Relaxed structures: amorphous SiO2/HfO2 with an oxide layer of 75% Mo and 25% Y

Each slab has the added oxide between SiO2 below and HfO2 above. Learned potentials melted, quenched and relaxed it. DFT then relaxed only its middle, for up to 12 steps.

A slab (Hf24Mo6O117Si24Y2), relaxed in r2SCAN:
173
Lattice="10.5 0 0 0 10.5 0 0 0 30" pbc="T T F"
O 7.008 1.477 5.112
O 7.602 4.289 5.145
O 7.91 9.407 5.197
O 3.692 1.853 5.312
O 3.615 4.779 5.412
O 8.846 6.849 5.37
O 2.352 7.379 5.487
O 5.194 10.15 5.516
O 0.074 8.82 5.72
O 2.514 9.981 5.814
Si 6.789 10.482 5.756
Si 7.038 2.917 5.881
Si 9.007 8.393 5.923
Si 7.943 5.652 6.017
Si 3.836 0.393 6.066
Si 3.943 3.288 6.066
Si 2.973 6.073 6.235
Si 1.629 8.667 6.208
O 6.534 6.389 6.329
O 5.534 3.272 6.422
O 8.116 2.613 7.048
O 1.665 5.462 6.986
O 4.109 6.675 7.241
O 2.869 3.189 7.296
O 8.678 5.124 7.381
O 6.96 10.434 7.377
O 8.649 8.45 7.521
O 0.127 3.354 7.6
O 3.984 0.674 7.671
Si 5.672 6.67 7.66
Si 1.584 4.051 7.764
O 1.655 8.47 7.834
Si 9.042 3.619 7.895
Si 7.398 9.168 8.297
O 6.181 8.06 8.356
O 5.913 5.393 8.629
Si 3.363 0.549 9.161
O 2.053 1.527 9.332
O 1.793 4.179 9.375
Si 1.779 8.451 9.431
O 8.895 3.481 9.48
O 2.885 9.618 9.702
O 7.671 9.802 9.76
O 0.286 8.646 9.999
O 4.526 1.083 10.147
O 2.37 7.096 10.067
Si 1.845 2.829 10.249
Si 5.759 5.073 10.228
O 5.503 3.476 10.395
O 4.425 5.793 10.752
Si 9.352 2.912 10.914
O 8.801 1.416 11.01
Si 4.598 2.37 11.112
O 7.066 5.464 11.064
O 0.5 2.76 11.161
Si 8.148 10.426 11.194
O 9.349 6.731 11.253
O 3.039 2.884 11.355
Si 3.056 6.398 11.353
Si 10.14 8.163 11.434
O 9.152 9.378 11.841
O 9.04 4.079 11.983
Si 8.394 5.633 11.99
O 6.578 7.886 12.088
O 2.111 5.424 12.217
O 7.025 0.214 12.304
O 3.49 7.477 12.538
O 0.792 8.087 12.504
O 5.139 1.95 12.55
O 4.738 9.792 13.005
Si 5.726 0.571 13.159
Mo 5.27 7.978 13.154
Y 1.436 3.621 13.338
O 5.246 5.692 13.369
O 8.265 5.97 13.554
Y 1.635 7.028 14.045
O 3.515 3.537 14.171
O 0.513 5.175 14.494
O 0.476 2.071 14.581
O 5.908 0.852 14.749
Mo 4.518 4.875 14.728
O 5.825 7.918 14.752
O 10.066 7.692 15.187
O 8.766 3.686 15.258
Hf 9.201 5.728 15.296
O 3.34 6.008 15.287
O 3.101 0.704 15.359
O 8.602 0.933 15.729
O 5.924 4.194 15.731
Mo 9.661 2.241 15.787
Mo 4.604 0.829 16.112
O 1.983 8.26 16.053
O 7.825 5.712 16.764
Mo 0.416 8.128 16.765
O 4.622 2.316 17.086
Si 6.434 5.008 17.09
O 10.384 6.301 17.178
O 10.242 9.721 17.19
O 4.809 9.924 17.151
O 5.244 6.071 17.288
O 10.24 2.652 17.463
O 6.426 4.086 18.466
O 0.876 8.017 18.743
O 6.111 0.966 18.998
O 0.897 4.269 19.049
O 3.551 8.055 19.024
O 6.086 8.096 19.016
O 3.584 0.98 19.094
O 0.809 1.132 19.107
O 8.915 1.105 19.124
O 9.013 4.349 19.103
O 3.806 4.508 19.122
O 8.93 7.985 19.108
Hf 4.88 2.663 19.193
Hf 10.109 6.167 19.236
Hf 4.796 6.458 19.164
Hf 4.923 9.771 19.3
Hf 10.071 9.816 19.307
Mo 10.264 2.728 19.45
Hf 7.439 0.983 20.52
Hf 2.358 4.511 20.516
Hf 7.506 4.451 20.462
O 6.34 6.096 20.474
Hf 2.214 7.997 20.501
Hf 7.468 7.977 20.495
Hf 2.275 0.953 20.559
O 1.094 6.248 20.6
O 6.339 2.8 20.711
O 1.067 9.706 20.681
O 6.343 9.756 20.826
O 1.012 2.738 20.869
O 8.968 2.737 20.943
O 8.836 6.186 20.948
O 3.576 2.723 20.951
O 3.572 6.284 20.976
O 3.597 9.738 20.986
O 8.839 9.759 20.961
O 2.465 0.995 22.643
O 7.714 0.978 22.642
O 2.465 4.489 22.636
O 7.715 4.479 22.637
O 2.464 7.997 22.64
O 7.714 7.981 22.64
O 4.994 0.986 22.835
O 10.244 0.988 22.838
O 4.994 4.486 22.832
O 10.244 4.486 22.838
O 4.994 7.989 22.834
O 10.242 7.991 22.84
Hf 3.879 2.736 23.121
Hf 9.13 2.735 23.124
Hf 3.882 6.238 23.118
Hf 9.132 6.235 23.123
Hf 3.877 9.738 23.125
Hf 9.128 9.738 23.127
Hf 1.214 0.991 24.23
Hf 6.463 0.981 24.227
Hf 1.219 4.488 24.224
Hf 6.467 4.481 24.222
Hf 1.216 7.991 24.226
Hf 6.465 7.981 24.225
O 2.512 2.744 24.598
O 5.318 2.734 24.649
O 7.759 2.729 24.595
O 0.074 6.24 24.649
O 2.515 6.241 24.59
O 5.321 6.234 24.646
O 7.764 6.225 24.595
O 2.51 9.742 24.6
O 7.759 9.726 24.601
O 0.069 2.74 24.654
O 0.067 9.743 24.655
O 5.317 9.734 24.653

A slab (Hf24Mo6O117Si24Y2), relaxed in r2SCAN:
173
Lattice="10.5 0 0 0 10.5 0 0 0 31" pbc="T T F"
O 9.705 2.914 5.547
O 0.666 5.363 5.465
O 2.442 7.147 5.834
O 4.953 0.424 5.905
O 10.183 0.298 5.974
O 7.594 1.298 5.985
O 0.193 8.203 6.071
O 2.316 9.972 6.071
Si 9.18 1.547 6.323
Si 10.303 4.247 6.28
O 4.221 5.457 6.313
Si 0.956 6.766 6.288
O 5.508 2.968 6.44
O 4.506 8.368 6.533
Si 0.749 9.684 6.537
Si 6.073 1.426 6.587
O 6.653 5.391 6.578
Si 3.874 9.891 6.608
O 9.153 5.271 6.739
Si 3.725 6.947 6.77
Si 5.353 4.503 6.957
O 0.578 3.699 7.601
Si 7.882 5.614 7.584
O 9.308 1.839 7.922
O 0.909 6.389 7.887
O 6.154 0.969 8.153
O 7.91 7.113 8.234
O 0.769 9.697 8.17
O 3.804 10.355 8.172
O 3.369 6.848 8.367
O 5.13 4.514 8.579
Si 10.492 2.656 8.697
O 7.689 4.542 8.805
Si 4.909 0.551 9.122
O 1.204 1.643 9.075
Si 2.011 6.292 9.073
Si 0.989 0.086 9.498
Si 6.316 4.751 9.664
O 4.387 1.926 9.803
O 2.246 4.828 9.796
Si 7.745 7.185 9.847
O 9.875 3.348 10.013
O 6.419 6.281 10.223
O 1.527 7.244 10.293
O 10.152 0.069 10.434
O 5.283 10.083 10.363
O 9.069 6.485 10.473
O 7.653 8.639 10.54
O 2.199 10.089 10.46
O 6.132 3.71 10.861
Si 4.934 2.658 11.145
Si 2.409 4.4 11.381
Si 10.002 3.414 11.629
O 3.664 3.457 11.725
O 1.075 3.667 11.924
Si 1.625 7.041 11.905
Si 10.021 0.423 12.019
Si 5.254 10.442 11.957
O 5.596 1.533 12.115
Si 9.219 6.26 12.072
Si 2.284 9.909 12.082
O 9.572 1.972 12.25
O 2.604 5.789 12.202
Si 7.759 8.823 12.167
O 9.105 4.634 12.259
O 0.175 6.743 12.543
O 2.193 8.376 12.555
O 8.914 9.885 12.592
O 3.756 10.35 12.569
O 0.999 0.212 12.688
O 8.127 7.313 12.748
O 6.338 9.456 12.662
O 9.964 4.981 15.02
O 5.891 8.964 15.709
O 1.563 9.404 15.658
O 3.253 3.385 15.797
O 8.366 2.996 16.327
O 7.745 5.605 16.435
Mo 9.384 4.401 16.484
O 7.892 0.155 16.6
Mo 6.873 9.277 17.041
O 0.424 3.602 17.203
Mo 3.908 3.848 17.263
O 4.011 5.64 17.253
Mo 1.496 9.126 17.314
O 1.601 1.044 17.374
O 5.38 2.841 17.504
O 2.005 7.382 17.529
O 8.181 7.973 17.479
Y 7.292 1.79 17.963
O 5.891 7.539 18.016
O 10.386 9.464 17.955
Mo 7.48 6.297 18.057
O 9.234 5.275 18.286
O 6.018 10.269 18.336
Mo 0.858 2.205 18.382
Hf 3.909 7.46 18.399
O 3.037 9.504 18.371
O 9.668 1.699 18.482
O 6.226 5.089 18.52
O 2.632 3.456 18.578
O 3.969 6.182 19.942
O 1.243 0.989 19.953
O 7.62 0.983 20.021
O 7.885 6.24 20.022
Y 9.655 10.072 20.068
O 0.691 3.443 20.15
O 7.843 3.613 20.23
O 0.871 5.957 20.233
O 4.42 8.658 20.21
O 7.766 8.889 20.231
O 4.38 0.786 20.275
O 1.047 8.811 20.333
O 4.427 3.687 20.462
Hf 2.522 4.755 20.535
Hf 9.601 4.898 20.468
Hf 2.721 10.062 20.526
Hf 6.104 10.124 20.533
Hf 6.139 4.766 20.572
O 9.65 1.068 21.736
Hf 7.898 2.178 21.74
Hf 7.874 7.589 21.742
Hf 0.853 2.128 21.794
Hf 4.383 2.134 21.799
O 6.055 6.304 21.827
Hf 0.834 7.423 21.752
Hf 4.296 7.388 21.814
O 9.53 6.291 21.912
O 2.61 6.232 22.038
O 2.595 1.011 22.052
O 6.154 1.037 22.053
O 6.205 3.55 22.243
O 2.505 3.553 22.168
O 9.624 3.6 22.185
O 2.734 8.817 22.221
O 6.088 8.825 22.221
O 9.606 8.774 22.173
O 0.865 2.418 23.892
O 4.368 2.416 23.887
O 7.867 2.42 23.887
O 0.874 7.669 23.874
O 4.368 7.667 23.885
O 7.867 7.67 23.878
O 0.873 4.944 24.076
O 4.371 4.944 24.077
O 7.871 4.947 24.075
O 0.872 10.199 24.071
O 4.372 10.195 24.084
O 7.869 10.197 24.078
Hf 2.622 3.828 24.371
Hf 6.121 3.83 24.366
Hf 9.62 3.832 24.371
Hf 2.62 9.081 24.363
Hf 6.121 9.082 24.368
Hf 9.621 9.084 24.357
Hf 0.87 1.163 25.472
Hf 4.372 1.167 25.473
Hf 7.871 1.168 25.471
Hf 0.874 6.421 25.46
Hf 4.372 6.415 25.467
Hf 7.872 6.419 25.463
O 2.62 2.46 25.847
O 6.119 2.461 25.841
O 9.614 2.464 25.849
O 2.615 7.713 25.837
O 6.124 7.71 25.84
O 9.622 7.715 25.828
O 2.617 0.018 25.891
O 6.123 0.018 25.899
O 9.623 0.02 25.888
O 2.623 5.27 25.892
O 6.122 5.268 25.891
O 9.623 5.275 25.89

A slab (Hf24Mo6O117Si24Y2), relaxed in r2SCAN:
173
Lattice="10.5 0 0 0 10.5 0 0 0 31" pbc="T T F"
O 9.567 7.525 5.415
O 6.724 8.22 5.393
O 1.742 6.793 5.87
O 4.538 7.1 5.914
Si 8.147 7.855 6.183
Si 5.357 8.448 6.332
Si 0.199 6.823 6.393
O 7.968 3.675 6.563
O 10.166 5.298 6.643
Si 3.17 6.574 6.643
O 4.016 9.436 6.674
O 5.403 3.307 6.843
O 6.979 1.038 6.856
O 3.407 5.007 6.894
O 7.877 6.436 7.027
O 8.493 9.266 6.965
Si 6.842 2.643 7.191
Si 8.683 5.002 7.249
O 6.141 8.973 7.689
Si 7.304 10.127 7.676
Si 4.506 4.257 7.81
O 0.11 7.643 7.795
O 3.148 7.397 8.047
Si 3.329 9.028 8.122
O 1.824 9.548 8.372
O 5.345 5.358 8.723
O 6.963 2.756 8.801
O 3.683 3.305 8.821
O 8.854 4.557 8.822
Si 0.592 8.653 8.959
O 7.638 0.006 9.203
O 9.391 1.949 9.448
O 4.172 9.455 9.438
O 10.077 9.801 9.442
Si 8.332 3.196 9.564
Si 9.045 0.418 9.899
Si 5.282 5.734 10.307
O 1.042 7.83 10.296
Si 3.559 3.296 10.468
O 4.479 7.144 10.604
O 6.793 5.964 10.803
O 9.191 6.995 10.836
Si 4.354 8.781 10.877
O 4.748 4.328 10.972
O 3.422 1.774 11.089
O 7.946 3.414 11.111
O 2.28 4.099 11.074
O 9.024 0.466 11.501
Si 0.164 7.245 11.537
O 5.751 9.172 11.612
Si 7.987 6.438 11.737
O 3.161 9.594 11.695
Si 2.724 0.632 12.075
O 0.743 5.797 12.074
O 1.094 0.817 12.167
Si 2.15 5.077 12.359
Si 10.036 1.049 12.642
Si 8.449 3.639 12.635
O 3.207 6.299 12.621
O 8.675 5.289 12.709
O 9.737 2.664 12.83
O 7.449 7.503 12.843
O 10.443 8.047 12.887
Si 6.286 8.636 13.044
O 3.311 0.848 13.601
O 5.475 5.342 13.577
O 7.353 3.465 13.807
O 2.336 4.261 13.764
Si 4.309 6.463 13.793
O 4.984 7.937 13.758
O 9.521 0.24 13.932
O 6.946 9.832 13.88
Y 9.834 6.973 14.637
Si 8.336 10.014 14.742
O 1.004 1.497 14.949
Mo 6.596 4.819 15.032
O 3.552 6.158 15.226
Mo 2.615 1.199 15.307
O 8.756 8.611 15.355
O 8.402 5.213 15.599
O 1.17 7.963 15.608
Mo 2.378 4.637 15.69
O 0.703 4.997 15.656
O 7.89 0.629 15.899
O 6.133 6.364 15.875
O 5.734 3.746 16.009
O 5.018 0.981 16.116
O 2.938 2.919 16.071
O 2.548 10.419 16.417
Mo 6.453 0.769 17.027
O 10.179 6.717 17.326
Mo 0.978 8.034 17.338
O 2.844 5.161 17.357
Hf 8.812 5.243 17.621
Y 4.7 6.431 17.581
O 10.463 9.386 17.762
O 6.387 9.683 17.822
O 2.797 8.092 17.861
O 6.696 2.102 18.167
O 9.885 3.664 18.15
O 6.899 5.087 18.232
O 4.969 7.742 19.398
O 4.556 5.14 19.521
O 0.994 7.777 19.525
O 1.212 2.644 19.65
O 4.512 2.616 19.556
Hf 6.262 3.717 19.635
O 9.133 5.535 19.602
O 8.237 7.99 19.606
O 8.287 0.04 19.712
O 1.363 10.288 19.715
O 4.655 10.275 19.712
O 1.215 5.04 19.76
Hf 3.019 9.033 19.79
Hf 6.541 9.154 19.915
Hf 2.929 3.814 20.049
Mo 10.133 3.767 20
Hf 9.939 9.153 19.953
O 8.309 3.162 20.052
Hf 4.673 1.197 21.146
Hf 1.171 6.505 21.146
Hf 4.824 6.462 21.106
Hf 8.256 6.551 21.145
Hf 1.3 1.136 21.182
Hf 8.191 1.358 21.198
O 6.38 2.327 21.243
O 3.01 7.566 21.163
O 6.534 5.089 21.342
O 10.075 2.381 21.371
O 6.49 7.652 21.406
O 2.955 2.361 21.481
O 9.966 7.655 21.485
O 3.048 5.076 21.625
O 2.996 10.295 21.638
O 6.503 10.351 21.598
O 10.037 10.369 21.614
O 10.062 4.974 21.652
O 1.256 0.958 23.276
O 4.768 0.959 23.273
O 8.261 0.965 23.273
O 1.265 6.207 23.268
O 4.76 6.21 23.271
O 8.26 6.212 23.268
O 1.262 3.678 23.464
O 4.761 3.68 23.461
O 8.261 3.685 23.468
O 1.26 8.93 23.466
O 4.761 8.932 23.47
O 8.26 8.935 23.464
Hf 3.011 4.796 23.752
Hf 6.51 4.798 23.751
Hf 10.013 4.796 23.751
Hf 3.01 10.044 23.756
Hf 10.01 10.05 23.757
Hf 6.511 10.05 23.758
Hf 1.26 2.211 24.859
Hf 4.762 2.212 24.855
Hf 8.261 2.212 24.86
Hf 1.26 7.458 24.854
Hf 4.76 7.459 24.857
Hf 8.26 7.462 24.853
O 3.013 0.915 25.226
O 6.515 0.917 25.233
O 10.008 0.916 25.234
O 3.011 6.163 25.226
O 6.51 6.167 25.225
O 10.013 6.166 25.223
O 3.012 3.357 25.282
O 6.508 3.36 25.28
O 10.012 3.359 25.283
O 3.007 8.606 25.285
O 6.511 8.608 25.283
O 10.009 8.607 25.281

A slab (Hf24Mo6O117Si24Y2), relaxed in r2SCAN:
173
Lattice="10.5 0 0 0 10.5 0 0 0 31" pbc="T T F"
O 8.241 4.316 5.443
O 5.349 4.508 5.576
O 0.232 5.026 5.562
O 10.277 2.437 5.965
O 2.716 5.594 5.976
O 0.695 7.567 6.033
Si 9.689 3.949 6.149
O 0.072 10.287 6.211
Si 6.854 4.629 6.258
O 8.18 1.117 6.405
Si 1.188 6.043 6.38
O 2.595 9.152 6.392
Si 3.985 4.705 6.501
O 5.634 1.477 6.625
O 3.477 3.138 6.74
Si 0.996 9.025 6.699
Si 9.772 1.103 6.763
O 6.851 6.189 6.768
O 5.046 8.304 7.204
Si 7.044 1.832 7.32
Si 4.295 1.884 7.437
O 6.988 3.467 7.409
Si 3.743 9.258 7.541
Si 5.669 6.847 7.707
O 3.729 0.395 7.754
O 9.613 4.097 7.776
O 4.532 5.652 7.752
O 0.929 5.877 7.991
O 0.747 9.041 8.31
O 9.845 1.242 8.414
O 7.288 1.22 8.816
O 4.702 2.615 8.822
Si 10.188 5.199 8.814
O 3.22 8.6 8.934
O 8.946 6.193 9.099
O 6.398 7.083 9.132
Si 8.715 1.502 9.553
Si 1.744 8.977 9.608
Si 7.823 7.105 9.861
O 8.388 8.629 9.868
O 0.49 4.521 10.096
Si 4.611 3.231 10.266
O 3.217 4.045 10.287
O 8.404 2.849 10.392
O 1.956 10.359 10.437
O 6.022 4.013 10.595
O 1.03 7.93 10.64
O 9.144 0.456 10.7
Si 1.846 4.452 11.038
Si 8.275 9.679 11.065
O 4.524 2.001 11.316
Si 7.316 3.464 11.442
O 7.416 6.858 11.4
O 6.726 10.21 11.421
O 2.166 5.936 11.592
Si 1.002 7.045 12.024
Si 2.2 10.234 12.073
O 8.278 4.46 12.237
O 10.044 6.343 12.174
O 3.407 9.217 12.322
O 1.631 3.53 12.364
O 8.546 9.219 12.593
O 0.729 9.842 12.63
O 6.634 2.573 12.651
O 2.467 1.134 12.849
Si 5.071 2.106 12.829
O 5.325 5.904 12.759
Si 6.667 6.702 12.835
Si 9.071 5.521 13.152
Y 3.656 7.293 13.229
Mo 6.663 9.941 13.28
O 1.541 7.456 13.442
O 6.121 8.22 13.423
O 5.282 0.607 13.503
Si 2.374 2.597 13.492
O 3.992 2.97 13.68
O 9.632 1.815 13.86
O 7.889 6.374 13.853
Hf 9.978 10.122 14.05
O 9.866 4.715 14.345
O 7.759 0.03 14.47
O 1.572 2.705 14.909
Mo 9.623 3.041 15.101
O 9.933 8.579 15.18
O 4.129 7.127 15.312
O 0.608 0.312 15.583
O 7.972 2.985 15.717
O 3.336 0.937 16.427
O 6.396 9.176 16.42
Mo 1.809 1.595 16.715
O 2.119 8.682 16.677
O 10.195 2.691 16.764
Mo 3.357 7.392 16.888
Hf 0.094 9.246 16.896
O 8.925 0.196 17.181
O 2.564 5.97 17.338
O 8.717 8.237 17.497
Mo 7.486 9.485 17.67
Hf 8.217 2.213 17.805
O 2.114 2.862 17.795
O 6.772 0.877 18.033
O 0.972 0.412 18.128
O 4.671 7.707 18.091
O 0.565 7.934 18.517
O 6.973 3.435 18.715
O 6.733 9.175 19.416
O 9.3 2.052 19.561
Y 5.456 0.742 19.767
O 4.431 2.671 19.862
O 4.178 5.867 19.911
O 6.684 6.118 19.897
O 9.346 6.34 19.866
O 4.145 9.507 19.908
O 9.346 9.451 19.887
Hf 0.218 0.53 20.041
Hf 5.656 4.34 19.966
Mo 0.021 7.681 20.147
Hf 5.286 7.668 20.077
O 1.114 9.284 20.833
O 1.943 1.091 20.875
O 1.337 6.788 20.91
O 7.123 0.856 21.203
O 1.906 4.109 21.222
Hf 3.133 2.615 21.414
Hf 8.44 2.572 21.413
O 7.008 4.062 21.402
Hf 8.08 5.979 21.411
Hf 7.997 9.497 21.426
Hf 2.949 5.743 21.464
Hf 2.976 9.703 21.451
O 6.822 7.888 21.631
O 3.993 7.781 21.805
O 4.262 0.781 21.923
O 9.649 0.846 21.884
O 4.418 4.286 21.936
O 9.419 4.31 21.901
O 9.417 7.82 21.898
O 3.099 2.545 23.545
O 8.349 2.538 23.546
O 3.098 6.04 23.545
O 8.348 6.042 23.545
O 3.097 9.539 23.544
O 8.347 9.541 23.546
O 0.379 2.54 23.741
O 5.627 2.54 23.743
O 0.377 6.036 23.742
O 5.627 6.042 23.74
O 0.375 9.539 23.742
O 5.628 9.541 23.742
Hf 4.515 0.789 24.026
Hf 9.764 0.79 24.028
Hf 4.513 4.291 24.028
Hf 9.764 4.287 24.029
Hf 4.513 7.791 24.027
Hf 9.762 7.787 24.027
Hf 1.851 2.539 25.131
Hf 7.101 2.539 25.132
Hf 1.851 6.037 25.132
Hf 7.099 6.04 25.131
Hf 1.85 9.538 25.129
Hf 7.101 9.54 25.133
O 3.147 0.791 25.497
O 8.398 0.793 25.503
O 3.147 4.293 25.504
O 8.395 4.291 25.5
O 3.148 7.79 25.502
O 8.399 7.79 25.504
O 0.706 0.79 25.555
O 5.955 0.789 25.557
O 0.704 4.288 25.558
O 5.954 4.291 25.555
O 0.706 7.788 25.552
O 5.956 7.792 25.554

A slab (Hf24Mo6O117Si24Y2), relaxed in r2SCAN:
173
Lattice="10.5 0 0 0 10.5 0 0 0 31" pbc="T T F"
O 6.974 1.133 5.404
O 1.548 0.157 5.629
O 4.211 0.313 5.585
O 9.504 0.503 5.595
O 8.792 3.213 5.594
Si 8.408 1.641 5.993
O 10.424 8.464 6.122
O 9.564 5.928 6.243
Si 5.689 0.572 6.255
Si 2.854 0.858 6.301
Si 0.152 10.073 6.288
O 3.076 2.492 6.376
Si 8.686 4.574 6.54
O 7.142 5.053 6.521
O 6.045 9.573 6.75
Si 9.586 7.378 7.02
O 4.683 4.481 7.138
O 8.088 7.968 7.119
O 5.433 1.809 7.292
Si 4.251 2.934 7.437
O 8.391 1.663 7.628
Si 5.97 5.375 7.585
O 5.741 6.997 7.664
Si 6.633 8.383 7.662
O 2.651 0.529 7.911
O 0.215 10.229 7.924
O 0.504 2.255 7.966
O 9.149 4.119 8.034
Si 9.465 2.589 8.43
Si 1.196 0.878 8.545
O 10.138 7.206 8.553
O 3.826 2.789 8.977
O 6.43 4.784 9.021
O 6.766 9.087 9.104
O 1.19 0.94 10.129
O 9.59 2.489 10.057
Si 10.308 7.782 10.071
Si 3.231 3.18 10.403
O 1.238 8.503 10.398
O 9.029 8.753 10.439
O 1.637 3.501 10.496
Si 5.927 4.351 10.52
Si 7.472 9.228 10.56
Si 0.536 2.275 10.827
O 6.373 2.84 10.905
O 4.267 4.405 10.87
O 10.244 6.426 10.975
O 7.331 0.27 11.065
O 3.481 1.926 11.313
O 6.447 5.53 11.501
O 6.652 8.225 11.583
O 3.193 7.156 11.708
Si 2.319 8.498 11.664
O 3.282 9.829 11.746
Si 6.694 1.533 11.891
O 9.219 4.375 12.317
Si 3.712 0.759 12.386
O 0.418 1.932 12.364
Si 9.706 5.916 12.397
Si 6.902 6.842 12.367
O 5.342 0.954 12.619
O 8.434 6.825 12.799
O 7.787 2.134 12.938
O 1.366 8.52 13.007
Y 3.719 5.599 13.063
Si 8.647 3.398 13.517
O 2.731 1.154 13.626
O 2.214 3.899 13.566
O 0.273 6.158 13.578
O 6.068 6.563 13.76
Mo 1.339 2.462 14.039
Si 1.274 7.332 14.096
O 7.538 4.343 14.313
O 9.941 3.013 14.402
O 2.635 6.639 14.514
O 4.836 4.76 14.923
Si 6.377 5.312 14.864
O 5.151 9.515 15.05
O 0.59 8.079 15.404
O 1.496 2.205 15.705
O 8.765 0.302 16.242
O 6.576 5.739 16.416
O 4.03 7.486 16.605
Mo 4.822 9.072 16.64
O 8.204 2.913 16.94
Hf 4.331 5.332 16.934
Mo 0.258 8.15 17.18
O 2.492 4.467 17.265
O 9.014 7.993 17.36
O 3.738 10.354 17.428
O 6.256 1.061 17.499
Mo 8.068 1.214 17.477
O 6.361 8.763 17.504
O 5.221 3.651 17.576
O 0.879 9.665 17.919
O 1.027 6.87 17.961
Y 7.383 4.627 18.221
O 10.277 4.342 18.427
O 1.263 1.949 18.477
Mo 1.371 3.718 18.479
O 4.853 6.099 18.715
Hf 2.391 0.052 18.924
Hf 5.286 2.173 18.914
Hf 7.761 8.438 18.976
O 8.291 10.467 18.975
O 8.225 2.438 19.314
O 8.043 6.4 19.378
O 3.526 1.676 19.679
O 3.379 8.98 19.801
O 6.099 3.669 19.955
O 2.169 4.16 20.051
O 9.432 8.387 20.242
Hf 4.44 7.113 20.339
O 6.143 8.458 20.309
O 6.181 0.963 20.443
O 1.671 0.133 20.903
Mo 8.023 1.557 20.872
O 2.514 6.979 21.067
O 9.696 1.024 21.167
Hf 8.985 6.488 21.249
O 4.408 5.489 21.577
Hf 2.832 1.776 21.651
O 0.242 5.632 21.668
O 7.489 5.427 21.84
Hf 2.579 8.974 21.768
Hf 5.8 9.8 21.834
Hf 5.932 4.276 21.854
Hf 2.067 5.075 21.884
Hf 9.589 9.54 21.866
O 7.718 10.46 22.012
O 4.007 0.163 22.086
O 7.663 2.729 22.174
O 4.366 2.884 22.326
O 1.372 2.969 22.275
O 4.484 8.195 22.303
O 8.217 8.015 22.373
O 0.739 8.453 22.384
O 2.611 4.198 23.973
O 6.123 4.196 23.975
O 9.619 4.198 23.976
O 2.615 9.445 23.968
O 6.123 9.445 23.969
O 9.618 9.446 23.968
O 2.614 1.669 24.167
O 6.119 1.668 24.165
O 9.616 1.669 24.17
O 2.617 6.918 24.168
O 6.115 6.916 24.164
O 9.615 6.917 24.168
Hf 0.865 8.032 24.45
Hf 0.865 2.785 24.459
Hf 4.366 2.782 24.452
Hf 7.868 2.786 24.457
Hf 4.367 8.033 24.453
Hf 7.866 8.034 24.45
Hf 2.615 0.193 25.554
Hf 6.118 0.197 25.554
Hf 9.616 0.194 25.556
Hf 2.615 5.446 25.559
Hf 6.116 5.448 25.558
Hf 9.615 5.447 25.561
O 0.868 4.15 25.935
O 4.363 4.151 25.923
O 7.871 4.152 25.934
O 0.868 9.397 25.924
O 4.367 9.4 25.923
O 7.869 9.4 25.926
O 0.865 1.34 25.985
O 4.367 1.341 25.977
O 7.865 1.343 25.984
O 0.864 6.594 25.982
O 4.367 6.594 25.985
O 7.862 6.595 25.982
